Relaxed point defects in SrWN3 (P21/c)

Each is one defect in a periodic cell, named by the atoms that it adds and removes. Nearby atoms may have rearranged, and its site needn't be the most stable one. Unless it was free, the lattice is the bulk crystal's, which may come from another functional.

One interstitial W atom (N48Sr16W17, charge +6), loosely relaxed in r2SCAN+rVV10:
81
Lattice="-6.027 0 -9.4394 7.0988 -10.0485 -0.0069 -7.0988 -10.0485 0.0069" pbc="T T T"
Sr -3.587 -4.917 -9.206
N -6.374 -4.675 -9.178
N -6.56 -14.643 -8.973
N 0.736 -10.035 -8.955
N -6.569 -9.861 -8.978
Sr -4.004 -13.416 -8.556
W -10.956 -11.935 -8.556
Sr -3.865 -8.707 -8.577
Sr -10.878 -8.265 -8.505
N -9.278 -13.008 -8.161
N -1.236 -12.818 -8.008
N -1.313 -7.903 -7.981
N -8.401 -7.499 -7.935
W -6.813 -3.801 -7.662
W -7.644 -14.002 -7.614
N -10.197 -10.547 -7.586
W 0.07 -9.134 -7.464
W -7.135 -8.903 -7.481
N -5.154 -2.659 -7.517
N -3.3 -10.881 -7.371
N -3.253 -15.513 -7.278
N -3.454 -6.139 -7.228
N -6.925 -12.586 -6.673
N -5.652 -8.319 -6.722
N 1.475 -8.35 -6.71
W -1.8 -16.276 -6.592
W -1.88 -11.624 -6.6
W -8.734 -11.538 -6.561
W -1.929 -6.738 -6.569
N -0.685 -5.26 -6.274
N -7.347 -4.948 -6.267
N -0.472 -10.401 -6.124
N -7.803 -10.015 -6.032
Sr -5.132 -16.189 -5.614
Sr -5.179 -10.872 -5.556
Sr 2.135 -10.764 -5.49
Sr -5.135 -6.269 -5.374
N -2.585 -2.122 -5.179
N -2.404 -17.149 -5.055
N -2.506 -12.389 -5.028
N -2.461 -7.565 -5.016
N -3.321 -17.693 -4.28
N -3.419 -2.579 -4.321
N -3.464 -12.715 -4.208
N -3.411 -7.933 -4.201
Sr -0.887 -3.933 -3.973
Sr -0.897 -14.134 -3.783
Sr -0.971 -9.313 -3.784
Sr -8.005 -8.982 -3.739
N -5.508 -14.829 -3.412
N 1.673 -14.79 -3.219
N -5.524 -9.876 -3.171
N 1.708 -9.771 -3.167
N -0.313 -7.026 -2.999
W -4.041 -3.489 -2.777
N -0.187 -16.849 -2.703
W -4.136 -13.635 -2.742
N -0.199 -11.909 -2.709
W -4.117 -8.641 -2.65
W 3.05 -8.451 -2.746
N -7.43 -11.863 -2.572
W 0.959 -6.122 -2.185
N -2.65 -4.314 -2.087
N -2.844 -14.583 -2.002
W 1.12 -16.012 -1.851
W -5.967 -11.194 -1.877
W 1.133 -11.073 -1.877
N 4.411 -9.2 -1.876
N -2.795 -9.485 -1.829
N 2.524 -12.336 -1.385
N -4.62 -7.233 -1.399
N 2.423 -7.17 -1.425
N -4.687 -12.518 -1.142
Sr -2.115 -6.569 -0.979
Sr -1.906 -16.813 -0.855
Sr -1.954 -11.636 -0.872
Sr 4.943 -11.513 -0.839
N 0.141 -5.327 -0.723
N 0.343 -15.181 -0.33
N 0.395 -10.357 -0.315
N -6.357 -10.516 -0.117

One interstitial W atom (N48Sr16W17, charge -2), loosely relaxed in r2SCAN+rVV10:
81
Lattice="-6.027 0 -9.4394 7.0988 -10.0485 -0.0069 -7.0988 -10.0485 0.0069" pbc="T T T"
N 0.69 -9.453 -9.213
N -6.415 -9.752 -9.113
N -6.427 -14.877 -9.027
N -6.537 -4.974 -8.975
W -11.444 -11.59 -8.766
Sr -3.217 -4.297 -8.849
Sr -3.876 -13.535 -8.547
Sr -3.944 -8.523 -8.522
Sr -11.058 -8.138 -8.413
N -8.347 -12.805 -7.959
N -1.405 -12.824 -7.956
N -1.464 -7.718 -7.996
N -8.458 -7.696 -7.861
N -5.382 -2.784 -7.9
W -7.005 -14.028 -7.462
N -3.251 -10.724 -7.477
W -7.098 -9.045 -7.528
W 0.015 -8.856 -7.537
W -7.015 -3.865 -7.506
N -3.283 -15.668 -7.387
N -10.866 -10.392 -7.229
N -3.501 -5.918 -7.096
W -9.374 -11.496 -6.823
N 1.256 -7.886 -6.732
W -1.856 -16.399 -6.599
N -5.6 -13.275 -6.625
W -1.884 -11.501 -6.602
N -5.712 -8.422 -6.576
W -1.951 -6.554 -6.514
N -7.826 -10.375 -6.387
N -0.506 -10.186 -6.237
N -0.418 -15.152 -6.113
N -0.628 -5.201 -6.148
Sr -5.076 -11.026 -5.652
Sr 1.754 -11.417 -5.556
Sr -5.063 -15.879 -5.495
Sr -5.272 -6.257 -5.397
N -2.819 -2.418 -5.358
N -2.481 -17.144 -5.004
N -2.568 -12.212 -5.021
N -2.407 -7.462 -4.976
N -3.526 -2.92 -4.389
N -3.426 -17.663 -4.249
N -3.397 -7.829 -4.193
N -3.369 -12.74 -4.139
Sr -8.071 -9.152 -3.986
Sr -0.917 -3.905 -3.9
Sr -1.029 -14.146 -3.791
Sr -0.856 -9.155 -3.824
N -5.495 -9.854 -3.354
N 1.673 -9.866 -3.345
N -5.554 -14.709 -3.205
N -5.449 -4.858 -3.207
N -0.171 -17.075 -2.775
W 3.01 -8.545 -2.797
N -0.197 -12.011 -2.712
N -7.588 -11.75 -2.713
W -4.048 -8.691 -2.71
N -0.241 -6.964 -2.689
W -4.034 -3.616 -2.75
W -4.189 -13.462 -2.623
W -6.066 -11.107 -2.058
N 4.405 -9.366 -2.061
W 1.172 -11.129 -1.978
N -2.684 -9.594 -2.024
N -2.605 -4.405 -2.039
W 1.152 -16.218 -1.921
W 1.098 -6.066 -1.929
N -2.897 -14.445 -1.788
N 2.57 -12.364 -1.411
N -4.512 -7.37 -1.372
N 2.532 -7.295 -1.395
N -4.746 -12.401 -1.052
Sr -1.937 -16.84 -0.928
Sr -1.947 -11.663 -0.79
Sr 5.016 -11.464 -0.76
Sr -2.009 -6.569 -0.838
N 0.506 -10.264 -0.485
N 0.463 -15.457 -0.381
N 0.468 -5.321 -0.358
N -6.478 -10.221 -0.274

One interstitial W atom (N48Sr16W17, charge -4), loosely relaxed in r2SCAN+rVV10:
81
Lattice="-6.027 0 -9.4394 7.0988 -10.0485 -0.0069 -7.0988 -10.0485 0.0069" pbc="T T T"
N -6.751 -9.462 -9.265
W -8.833 -9.83 -9.192
N -6.586 -14.692 -8.998
N -6.404 -4.731 -9.037
N 0.509 -9.782 -8.888
Sr -4.235 -18.18 -8.688
Sr -3.93 -13.625 -8.597
Sr -3.959 -8.602 -8.646
Sr -3.862 -3.329 -8.475
N -8.296 -12.404 -8.294
N -8.659 -8.052 -8.187
N -1.407 -12.886 -8.011
N -10.146 -10.609 -8.05
N -1.484 -7.656 -7.891
N -3.158 -15.854 -7.612
N -3.213 -10.747 -7.506
W -7.038 -3.99 -7.476
W -7.124 -13.737 -7.421
W -0.113 -8.933 -7.368
W -7.082 -8.992 -7.165
N -3.449 -5.599 -7.194
N -5.571 -13.17 -6.731
W -1.879 -11.567 -6.679
W -8.771 -11.377 -6.663
N -5.372 -8.537 -6.691
W -8.904 -6.728 -6.738
N -5.767 -2.993 -6.717
N 1.305 -8.128 -6.617
W -2.018 -6.407 -6.484
N -7.526 -5.389 -6.242
N -0.623 -5.113 -6.205
N -0.566 -10.262 -6.055
N -7.431 -10.287 -5.801
Sr -5.05 -15.927 -5.719
Sr 2.078 -10.834 -5.643
Sr -4.961 -10.929 -5.49
Sr -5.132 -6.404 -5.416
N -2.712 -2.038 -5.28
N -2.564 -17.38 -5.189
N -2.552 -12.4 -5.171
N -2.533 -7.309 -4.912
N -3.482 -12.877 -4.376
N -3.494 -2.562 -4.363
N -3.407 -17.857 -4.325
Sr -0.879 -14.282 -4.036
N -3.206 -8.009 -4.009
Sr -0.925 -3.796 -3.986
Sr -0.905 -9.224 -3.678
Sr -7.96 -9.119 -3.646
N -5.635 -14.95 -3.407
N -5.451 -4.772 -3.286
N 1.679 -9.822 -3.229
N -5.417 -9.853 -2.983
W -4.17 -13.768 -2.903
N -0.074 -12.065 -2.887
N -0.336 -16.886 -2.781
W 3.048 -8.564 -2.757
W -4.074 -3.474 -2.843
N -7.521 -11.783 -2.683
N -0.431 -7.03 -2.512
W -3.897 -8.833 -2.419
N -2.763 -14.649 -2.205
N -2.64 -4.268 -2.144
W 0.98 -6.11 -1.966
W 1.024 -16.062 -1.944
W 1.063 -11.106 -1.893
N 4.41 -9.327 -1.875
W -6.111 -11.174 -1.772
N -2.642 -10.104 -1.796
N -4.754 -12.576 -1.535
N 2.45 -7.279 -1.47
N -4.671 -7.233 -1.514
N 2.495 -12.321 -1.393
Sr -1.815 -12.488 -1.19
Sr -2.093 -16.638 -0.834
Sr 4.934 -11.559 -0.815
Sr -2.211 -6.349 -0.797
N 0.218 -10.191 -0.472
N 0.517 -5.142 -0.456
N 0.297 -15.277 -0.391
N -6.833 -10.388 -0.243

One interstitial W atom (N48Sr16W17, charge +3, atomic moments summing to 0.8 μB), loosely relaxed in r2SCAN+rVV10:
81
Lattice="-6.027 0 -9.4394 7.0988 -10.0485 -0.0069 -7.0988 -10.0485 0.0069" pbc="T T T"
N 0.51 -9.602 -9.183
N -6.554 -4.876 -9.066
N -6.49 -14.968 -8.957
N -6.494 -9.798 -9.041
Sr -3.262 -4.427 -8.972
W -11.532 -11.605 -8.792
Sr -3.896 -13.576 -8.587
Sr -3.922 -8.559 -8.538
Sr -10.993 -8.1 -8.457
N -1.386 -12.832 -8.026
N -8.465 -12.824 -7.948
N -8.403 -7.658 -7.881
N -1.44 -7.735 -7.941
N -10.432 -10.536 -7.654
N -5.324 -2.796 -7.736
W -6.978 -3.842 -7.603
W -7.106 -9.028 -7.47
W -0.035 -8.954 -7.5
W -7.053 -14.081 -7.432
N -3.268 -10.746 -7.429
N -3.223 -15.678 -7.344
N -3.446 -5.861 -7.079
N -5.649 -13.279 -6.703
W -9.075 -11.533 -6.73
N 1.361 -8.173 -6.721
W -1.774 -16.373 -6.583
W -1.907 -11.561 -6.63
N -5.683 -8.379 -6.637
W -1.931 -6.559 -6.491
N -7.712 -10.357 -6.177
N -0.498 -10.305 -6.212
N -7.427 -5.012 -6.157
N -0.56 -5.242 -6.087
Sr -5.083 -11.05 -5.6
Sr -5.065 -16.011 -5.517
Sr 1.934 -10.99 -5.533
Sr -5.205 -6.264 -5.371
N -2.767 -2.17 -5.25
N -2.406 -17.176 -5.033
N -2.555 -12.293 -5.041
N -2.427 -7.461 -4.971
N -3.517 -2.748 -4.371
N -3.368 -17.688 -4.289
N -3.408 -7.863 -4.202
N -3.41 -12.697 -4.145
Sr -8.056 -9.11 -3.893
Sr -0.915 -9.18 -3.804
Sr -0.913 -3.991 -3.846
Sr -1.012 -14.137 -3.748
N -5.505 -14.745 -3.27
N -5.524 -9.86 -3.299
N 1.655 -9.801 -3.279
N 1.596 -14.838 -3.214
N -0.176 -17.016 -2.751
W 3.015 -8.501 -2.796
N -0.254 -6.936 -2.77
W -4.091 -3.557 -2.783
W -4.193 -13.489 -2.656
N -0.232 -11.934 -2.715
N -7.591 -11.81 -2.742
W -4.083 -8.674 -2.7
N -2.708 -4.389 -2.057
W -6.125 -11.117 -2.041
N -2.726 -9.534 -1.958
N 4.382 -9.317 -2.023
W 1.077 -6.068 -1.988
W 1.136 -16.161 -1.904
W 1.124 -11.081 -1.938
N -2.906 -14.447 -1.833
N 2.506 -12.343 -1.43
N -4.551 -7.328 -1.397
N 2.517 -7.243 -1.408
N -4.81 -12.401 -1.078
Sr -1.925 -16.873 -0.899
Sr -2.044 -6.581 -0.891
Sr -1.979 -11.608 -0.834
Sr 4.919 -11.5 -0.846
N 0.402 -5.274 -0.459
N 0.451 -10.272 -0.407
N 0.445 -15.45 -0.329
N -6.674 -10.36 -0.26

One interstitial W atom (N48Sr16W17, charge +1, atomic moments summing to 0.7 μB), loosely relaxed in r2SCAN+rVV10:
81
Lattice="-6.027 0 -9.4394 7.0988 -10.0485 -0.0069 -7.0988 -10.0485 0.0069" pbc="T T T"
N 0.655 -9.508 -9.167
N -6.466 -9.783 -9.075
N -6.454 -14.936 -8.993
N -6.546 -4.899 -9.014
Sr -3.169 -4.357 -8.92
W -11.48 -11.64 -8.73
Sr -3.894 -13.567 -8.587
Sr -3.959 -8.519 -8.521
Sr -11.074 -8.123 -8.437
N -8.332 -12.803 -8.025
N -1.398 -12.839 -7.998
N -1.467 -7.739 -7.977
N -8.452 -7.682 -7.894
N -5.347 -2.807 -7.758
W -7.012 -3.857 -7.556
N -3.269 -10.729 -7.452
W -7.134 -9.046 -7.506
W -0.019 -8.904 -7.508
W -7.022 -14.062 -7.449
N -10.689 -10.418 -7.392
N -3.239 -15.664 -7.35
N -3.485 -5.911 -7.112
W -9.257 -11.553 -6.828
N -5.602 -13.309 -6.666
N 1.263 -7.998 -6.684
W -1.805 -16.395 -6.596
W -1.913 -11.532 -6.62
N -5.738 -8.405 -6.596
W -1.947 -6.559 -6.515
N -7.797 -10.392 -6.317
N -0.505 -10.266 -6.225
N -0.628 -5.204 -6.114
N -7.461 -5.058 -6.138
Sr -5.107 -11.056 -5.632
Sr -5.058 -15.92 -5.497
Sr 1.859 -11.17 -5.506
Sr -5.22 -6.286 -5.374
N -2.806 -2.362 -5.361
N -2.43 -17.177 -5.032
N -2.571 -12.272 -5.046
N -2.423 -7.454 -4.978
N -3.541 -2.867 -4.418
N -3.394 -17.674 -4.28
N -3.406 -12.727 -4.156
N -3.403 -7.865 -4.209
Sr -8.042 -9.143 -3.936
Sr -0.922 -3.934 -3.87
Sr -1.025 -14.147 -3.755
Sr -0.879 -9.142 -3.816
N -5.495 -9.881 -3.325
N 1.676 -9.805 -3.301
N 1.607 -14.869 -3.212
N -5.524 -14.72 -3.225
N -0.176 -17.048 -2.765
W 3.026 -8.503 -2.793
W -4.075 -3.587 -2.785
N -0.185 -11.958 -2.749
N -7.585 -11.773 -2.682
W -4.062 -8.697 -2.71
N -0.247 -6.933 -2.71
W -4.195 -13.457 -2.634
N -2.679 -4.41 -2.063
W -6.084 -11.11 -2.012
W 1.157 -11.089 -1.959
N -2.693 -9.566 -1.994
N 4.412 -9.315 -2.037
W 1.146 -16.199 -1.913
W 1.088 -6.052 -1.944
N -2.89 -14.422 -1.819
N 2.551 -12.335 -1.442
N -4.531 -7.361 -1.394
N 2.531 -7.248 -1.404
N -4.768 -12.406 -1.041
Sr -1.924 -16.847 -0.906
Sr -2.05 -6.575 -0.866
Sr -1.94 -11.646 -0.845
Sr 4.961 -11.449 -0.791
N 0.474 -10.267 -0.443
N 0.436 -5.276 -0.395
N 0.472 -15.472 -0.345
N -6.508 -10.255 -0.239

One interstitial W atom (N48Sr16W17, charge +5, atomic moments summing to 0.8 μB), loosely relaxed in r2SCAN+rVV10:
81
Lattice="-6.027 0 -9.4394 7.0988 -10.0485 -0.0069 -7.0988 -10.0485 0.0069" pbc="T T T"
N 0.456 -9.671 -9.197
N -6.509 -9.771 -9.055
N -6.418 -4.773 -9.067
N -6.506 -14.984 -8.975
Sr -3.239 -4.488 -8.984
W -11.571 -11.621 -8.788
Sr -3.941 -13.593 -8.624
Sr -3.947 -8.536 -8.548
Sr -10.986 -8.079 -8.494
N -8.505 -12.852 -7.953
N -1.385 -12.818 -8.045
N -1.43 -7.757 -7.947
N -8.417 -7.606 -7.917
N -10.411 -10.551 -7.776
W -6.981 -3.832 -7.644
N -5.396 -2.648 -7.614
W -7.073 -14.096 -7.452
W -7.136 -8.998 -7.496
W -0.063 -9.006 -7.511
N -3.286 -10.734 -7.431
N -3.25 -15.668 -7.349
N -3.447 -5.891 -7.097
W -9.084 -11.533 -6.763
N -5.678 -13.279 -6.727
N 1.366 -8.275 -6.746
W -1.795 -16.351 -6.602
W -1.956 -11.58 -6.643
N -5.717 -8.363 -6.649
W -1.93 -6.582 -6.498
N -0.53 -10.364 -6.221
N -7.737 -10.346 -6.215
N -7.438 -4.949 -6.194
N -0.56 -5.267 -6.104
Sr -5.157 -11.028 -5.648
Sr -5.102 -16.053 -5.548
Sr 1.987 -10.816 -5.522
Sr -5.21 -6.258 -5.38
N -2.798 -2.135 -5.278
N -2.426 -17.183 -5.068
N -2.604 -12.3 -5.024
N -2.43 -7.468 -4.972
N -3.523 -2.715 -4.387
N -3.385 -17.715 -4.339
N -3.417 -7.879 -4.224
N -3.481 -12.653 -4.146
Sr -8.071 -9.084 -3.94
Sr -0.951 -4.001 -3.891
Sr -0.948 -9.221 -3.807
Sr -0.98 -14.117 -3.728
N -5.512 -14.754 -3.278
N -5.565 -9.854 -3.319
N 1.642 -9.776 -3.253
N 1.581 -14.817 -3.238
N -0.178 -17.003 -2.785
N -7.592 -11.8 -2.783
W 3.019 -8.494 -2.812
N -0.241 -6.956 -2.82
W -4.103 -3.543 -2.808
N -0.272 -11.895 -2.709
W -4.11 -8.667 -2.719
W -4.227 -13.485 -2.648
W -6.139 -11.115 -2.079
N -2.719 -4.372 -2.073
N -2.76 -9.515 -1.956
N 4.393 -9.3 -2.043
W 1.073 -6.087 -2.025
W 1.128 -16.146 -1.933
N -2.917 -14.41 -1.857
W 1.103 -11.072 -1.935
N 2.474 -12.347 -1.449
N -4.56 -7.309 -1.429
N 2.531 -7.216 -1.438
N -4.882 -12.407 -1.055
Sr -1.901 -16.918 -0.91
Sr 4.867 -11.507 -0.898
Sr -2.069 -6.592 -0.939
Sr -1.994 -11.57 -0.818
N 0.37 -5.35 -0.473
N 0.446 -10.257 -0.398
N 0.426 -15.456 -0.349
N -6.685 -10.359 -0.282

One interstitial W atom (N48Sr16W17, charge -1, atomic moments summing to 0.8 μB), loosely relaxed in r2SCAN+rVV10:
81
Lattice="-6.027 0 -9.4394 7.0988 -10.0485 -0.0069 -7.0988 -10.0485 0.0069" pbc="T T T"
N 0.682 -9.468 -9.196
N -6.436 -9.766 -9.096
N -6.43 -14.89 -9.013
N -6.536 -4.949 -8.981
Sr -3.193 -4.305 -8.873
W -11.456 -11.606 -8.758
Sr -3.882 -13.542 -8.562
Sr -3.945 -8.532 -8.522
Sr -11.066 -8.124 -8.416
N -8.324 -12.789 -7.99
N -1.424 -12.847 -7.975
N -1.474 -7.723 -7.986
N -8.448 -7.688 -7.871
N -5.376 -2.785 -7.879
W -7.008 -14.034 -7.457
N -3.241 -10.733 -7.472
W -7.111 -9.047 -7.516
W 0.002 -8.867 -7.528
W -7.03 -3.857 -7.508
N -3.269 -15.667 -7.374
N -10.796 -10.392 -7.286
N -3.498 -5.912 -7.102
W -9.333 -11.52 -6.825
N 1.256 -7.915 -6.717
W -1.84 -16.397 -6.594
N -5.597 -13.286 -6.634
W -1.88 -11.522 -6.602
N -5.719 -8.424 -6.579
W -1.953 -6.553 -6.513
N -7.821 -10.381 -6.359
N -0.51 -10.2 -6.234
N -0.406 -15.143 -6.109
N -0.63 -5.196 -6.141
Sr -5.069 -11.037 -5.646
Sr -5.058 -15.893 -5.493
Sr 1.765 -11.363 -5.548
Sr -5.262 -6.267 -5.394
N -2.824 -2.431 -5.384
N -2.472 -17.165 -5.018
N -2.565 -12.231 -5.022
N -2.411 -7.456 -4.974
N -3.535 -2.905 -4.404
N -3.419 -17.67 -4.256
N -3.399 -7.83 -4.191
N -3.378 -12.738 -4.14
Sr -8.067 -9.15 -3.967
Sr -0.913 -3.918 -3.887
Sr -1.031 -14.148 -3.779
Sr -0.858 -9.14 -3.824
N -5.492 -9.86 -3.349
N 1.673 -9.852 -3.335
N -5.542 -14.71 -3.216
N -5.461 -4.85 -3.202
N -0.173 -17.07 -2.77
W 3.011 -8.534 -2.793
W -4.046 -3.607 -2.766
N -0.187 -12.003 -2.722
N -7.591 -11.755 -2.709
W -4.054 -8.69 -2.708
N -0.245 -6.942 -2.688
W -4.192 -13.465 -2.626
N 4.402 -9.355 -2.05
N -2.629 -4.404 -2.05
W -6.076 -11.104 -2.05
W 1.168 -11.115 -1.971
N -2.686 -9.585 -2.019
W 1.149 -16.215 -1.916
W 1.098 -6.055 -1.927
N -2.896 -14.444 -1.797
N 2.57 -12.351 -1.429
N -4.519 -7.367 -1.373
N 2.53 -7.282 -1.395
N -4.757 -12.398 -1.057
Sr -1.933 -16.849 -0.919
Sr -1.94 -11.657 -0.82
Sr 4.998 -11.464 -0.766
Sr -2.017 -6.557 -0.839
N 0.489 -10.273 -0.468
N 0.463 -15.465 -0.368
N 0.469 -5.291 -0.365
N -6.483 -10.222 -0.271

One interstitial N atom (N49Sr16W16, charge +1), loosely relaxed in r2SCAN+rVV10:
81
Lattice="-6.027 0 -9.4394 7.0988 -10.0485 -0.0069 -7.0988 -10.0485 0.0069" pbc="T T T"
N -6.454 -14.877 -9.014
N 0.635 -9.872 -9.041
N -6.492 -9.844 -9.044
N -6.46 -4.735 -9.042
Sr -4.093 -3.125 -8.657
Sr -3.933 -13.517 -8.568
Sr -3.945 -8.687 -8.635
Sr -11.01 -8.533 -8.584
N -2.626 -5.253 -8.249
N -8.511 -12.797 -8.013
N -1.417 -12.782 -8.048
N -8.497 -7.754 -8.021
N -1.433 -7.793 -8.001
W -7.103 -14.035 -7.502
W -7.094 -8.989 -7.517
W 0.009 -9.015 -7.523
W -7.121 -3.958 -7.497
N -3.311 -15.701 -7.425
N -10.424 -10.724 -7.428
N -3.338 -10.741 -7.415
N -3.526 -5.497 -7.381
N -5.683 -8.163 -6.797
N 1.39 -8.185 -6.768
W -1.934 -16.535 -6.673
N -5.749 -13.187 -6.743
W -9.017 -11.514 -6.667
W -1.918 -11.518 -6.684
W -1.855 -6.459 -6.722
N -5.782 -3.099 -6.703
N -0.525 -10.26 -6.167
N -7.637 -10.243 -6.161
N -7.631 -5.255 -6.159
N -0.513 -5.274 -6.102
Sr -5.075 -16.077 -5.584
Sr -5.117 -11.03 -5.592
Sr 2.003 -11.002 -5.566
Sr -5.211 -6.033 -5.53
N -2.52 -12.363 -5.158
N -2.529 -7.289 -5.209
N -2.55 -17.358 -5.13
N -2.527 -2.308 -5.142
N -3.481 -12.813 -4.385
N -3.416 -7.729 -4.367
N -3.454 -17.815 -4.298
N -3.46 -2.753 -4.335
Sr -0.885 -14.076 -3.885
Sr -0.872 -9.042 -3.873
Sr -8.043 -9.069 -3.847
Sr -0.875 -4.044 -3.834
N -5.455 -14.88 -3.287
N -5.478 -9.766 -3.319
N 1.618 -9.812 -3.281
N -5.477 -4.826 -3.284
W -4.065 -13.615 -2.825
N -7.374 -11.881 -2.767
N -0.275 -11.921 -2.752
W -4.053 -8.567 -2.817
W 3.022 -8.583 -2.762
W -4.074 -3.574 -2.791
N -0.283 -16.958 -2.693
N -0.282 -6.889 -2.662
N -2.652 -14.378 -2.071
N -2.688 -9.426 -2.079
W -5.996 -11.064 -1.994
W 1.095 -11.114 -1.964
N 4.387 -9.434 -2.009
N -2.681 -4.377 -2.037
W 1.099 -16.136 -1.937
W 1.11 -6.07 -1.917
N -4.588 -12.289 -1.522
N 2.497 -12.349 -1.456
N -4.583 -7.328 -1.448
N 2.498 -7.322 -1.393
Sr -2.098 -16.531 -0.88
Sr -2.061 -11.617 -0.915
Sr 5.033 -11.621 -0.913
Sr -2.074 -6.524 -0.855
N 0.505 -15.305 -0.386
N -6.612 -10.333 -0.399
N 0.436 -10.335 -0.416
N 0.507 -5.197 -0.393

One interstitial N atom (N49Sr16W16, charge +3), loosely relaxed in r2SCAN+rVV10:
81
Lattice="-6.027 0 -9.4394 7.0988 -10.0485 -0.0069 -7.0988 -10.0485 0.0069" pbc="T T T"
N -12.198 -10.398 -9.426
N -6.494 -4.848 -9.054
N -6.526 -14.883 -9.012
N -6.546 -9.846 -9.039
N 0.894 -9.904 -8.902
N -11 -10.741 -8.8
Sr -3.929 -3.728 -8.705
Sr -3.943 -13.534 -8.556
Sr -3.954 -8.529 -8.561
Sr -4.029 -17.986 -8.5
N -1.343 -12.763 -8.041
N -8.599 -12.687 -7.964
N -1.374 -7.849 -8.035
N -8.533 -7.743 -7.968
W -7.166 -14 -7.511
N -3.315 -10.733 -7.467
N -10.847 -10.556 -7.515
W -7.156 -9.011 -7.503
N -3.316 -5.798 -7.472
W -7.051 -3.973 -7.525
N -3.283 -15.684 -7.388
W 0.032 -8.999 -7.449
N -5.777 -13.197 -6.764
N -5.609 -3.18 -6.846
W -1.917 -11.523 -6.704
W -9.173 -11.439 -6.738
N -5.764 -8.273 -6.684
W -1.909 -6.54 -6.69
W -1.884 -16.487 -6.615
N 1.26 -8.036 -6.637
N -7.794 -10.292 -6.17
N -0.602 -5.192 -6.162
N -0.539 -10.253 -6.142
N -7.571 -5.209 -6.14
Sr -5.101 -15.944 -5.575
Sr -5.087 -11.032 -5.637
Sr -5.098 -6.05 -5.591
Sr 1.816 -11.132 -5.49
N -2.518 -12.422 -5.211
N -2.532 -7.362 -5.155
N -2.835 -2.066 -5.24
N -2.531 -17.314 -5.096
N -3.429 -12.958 -4.445
N -3.474 -7.796 -4.354
N -3.457 -17.809 -4.313
N -3.389 -2.778 -4.332
Sr -0.892 -14.141 -3.851
Sr -8.027 -9.062 -3.856
Sr -0.896 -9.055 -3.867
Sr -0.889 -4.042 -3.817
N -5.524 -14.9 -3.305
N -5.517 -9.881 -3.265
N 1.62 -9.867 -3.268
N -5.47 -4.801 -3.263
W -4.044 -13.749 -2.896
W -4.086 -8.6 -2.803
W 3.022 -8.612 -2.79
W -4.076 -3.568 -2.777
N -0.267 -16.951 -2.734
N -0.3 -11.935 -2.747
N -0.335 -6.921 -2.714
N -0.295 -1.822 -2.475
N -2.709 -9.418 -2.069
N -2.709 -14.53 -2.028
N 4.424 -9.39 -2.019
W 1.07 -6.142 -1.965
N -2.693 -4.377 -2.017
W 1.085 -16.128 -1.939
W -5.903 -11.122 -1.908
W 1.058 -11.123 -1.943
N -4.583 -12.387 -1.675
N -4.607 -7.314 -1.461
N 2.456 -12.387 -1.443
N 2.462 -7.377 -1.435
Sr -2.108 -11.579 -0.954
Sr -2.089 -16.69 -0.901
Sr -2.076 -6.568 -0.877
Sr 4.896 -11.557 -0.838
N 0.397 -10.317 -0.4
N 0.439 -5.321 -0.435
N 0.443 -15.389 -0.339

One interstitial N atom (N49Sr16W16, charge -1), loosely relaxed in r2SCAN+rVV10:
81
Lattice="-6.027 0 -9.4394 7.0988 -10.0485 -0.0069 -7.0988 -10.0485 0.0069" pbc="T T T"
N -6.476 -9.807 -9.078
N -6.448 -14.842 -8.972
N 0.633 -9.893 -9.042
N -6.495 -4.818 -9.039
Sr -11.017 -8.547 -8.568
Sr -3.911 -8.521 -8.597
Sr -3.921 -3.526 -8.567
Sr -3.982 -13.566 -8.523
N -8.36 -12.557 -8.169
N -1.371 -7.828 -8.056
N -1.416 -12.803 -8.023
N -8.509 -7.758 -8.016
W -7.079 -8.988 -7.525
W 0.01 -9.049 -7.517
N -3.332 -5.814 -7.468
W -7.109 -3.988 -7.502
N -3.332 -15.727 -7.403
W -7.136 -14.007 -7.449
N -10.428 -10.687 -7.428
N -3.341 -10.717 -7.426
N -9.054 -13.343 -7.085
N -5.696 -8.148 -6.795
W -1.936 -16.548 -6.665
W -1.946 -11.53 -6.675
N 1.399 -8.239 -6.75
W -1.931 -6.577 -6.676
N -5.729 -3.162 -6.741
N -5.77 -13.259 -6.6
W -9.054 -11.433 -6.569
N -7.547 -10.25 -6.169
N -0.561 -10.29 -6.154
N -0.508 -5.415 -6.18
N -7.635 -5.256 -6.146
Sr -5.141 -16.101 -5.601
Sr -5.107 -11.035 -5.586
Sr 1.994 -11.011 -5.611
Sr -5.103 -6.029 -5.608
N -2.534 -17.396 -5.13
N -2.552 -12.362 -5.136
N -2.56 -7.413 -5.139
N -2.694 -1.773 -4.884
N -3.452 -17.84 -4.306
N -3.473 -12.813 -4.317
N -3.522 -7.806 -4.335
N -3.456 -2.566 -4.168
Sr -0.963 -4.005 -3.973
Sr -0.912 -14.109 -3.861
Sr -0.906 -9.093 -3.857
Sr -8.052 -9.152 -3.841
N -5.515 -14.875 -3.312
N -5.501 -9.876 -3.288
N 1.622 -9.846 -3.295
N -5.474 -4.824 -3.297
W -4.088 -13.662 -2.795
W -4.121 -8.602 -2.782
W 3.014 -8.61 -2.778
W -4.088 -3.563 -2.753
N -0.281 -17 -2.721
N -7.394 -11.976 -2.692
N -0.282 -11.947 -2.725
N -0.319 -6.933 -2.712
N -2.708 -14.508 -2.055
N -2.707 -9.391 -2.05
W 1.102 -11.133 -1.954
N 4.382 -9.426 -1.981
W 1.062 -6.095 -1.966
N -2.666 -4.384 -2.044
W 1.073 -16.134 -1.948
W -6.005 -11.157 -1.942
N 2.471 -7.322 -1.453
N -4.596 -12.391 -1.443
N 2.459 -12.403 -1.364
N -4.628 -7.32 -1.425
Sr -2.089 -11.537 -0.957
Sr -2.064 -16.641 -0.87
Sr 5.009 -11.628 -0.887
Sr -2.103 -6.557 -0.891
N 0.424 -15.331 -0.406
N -6.609 -10.344 -0.395
N 0.469 -10.278 -0.447
N 0.44 -5.282 -0.422
